Relaxed crystal structures

PdSbTe (P213), relaxed in r2SCAN:
{"group": "P2_13", "cell": {"a": 6.61}, "sites": [["Pd", "4a", 0.9952, 0.9952, 0.9952], ["Sb", "4a", 0.374, 0.374, 0.374], ["Te", "4a", 0.6253, 0.6253, 0.6253]]}

PdSbPo (P213), relaxed in r2SCAN:
{"group": "P2_13", "cell": {"a": 6.72}, "sites": [["Pd", "4a", 0.9882, 0.9882, 0.9882], ["Sb", "4a", 0.3735, 0.3735, 0.3735], ["Po", "4a", 0.6291, 0.6291, 0.6291]]}

PdPbSb (P213), relaxed in r2SCAN:
{"group": "P2_13", "cell": {"a": 6.67}, "sites": [["Pd", "4a", 0.9844, 0.9844, 0.9844], ["Sb", "4a", 0.3659, 0.3659, 0.3659], ["Pb", "4a", 0.629, 0.629, 0.629]]}

BaPdSb (P213), relaxed in r2SCAN:
{"group": "P2_13", "cell": {"a": 7.138}, "sites": [["Pd", "4a", 0.9083, 0.9083, 0.9083], ["Sb", "4a", 0.3289, 0.3289, 0.3289], ["Ba", "4a", 0.6251, 0.6251, 0.6251]]}

PdSbI (P213), relaxed in r2SCAN:
{"group": "P2_13", "cell": {"a": 6.819}, "sites": [["Pd", "4a", 0.976, 0.976, 0.976], ["Sb", "4a", 0.3707, 0.3707, 0.3707], ["I", "4a", 0.6226, 0.6226, 0.6226]]}

PdTlSb (P213), relaxed in r2SCAN:
{"group": "P2_13", "cell": {"a": 6.675}, "sites": [["Pd", "4a", 0.979, 0.979, 0.979], ["Sb", "4a", 0.3617, 0.3617, 0.3617], ["Tl", "4a", 0.6308, 0.6308, 0.6308]]}
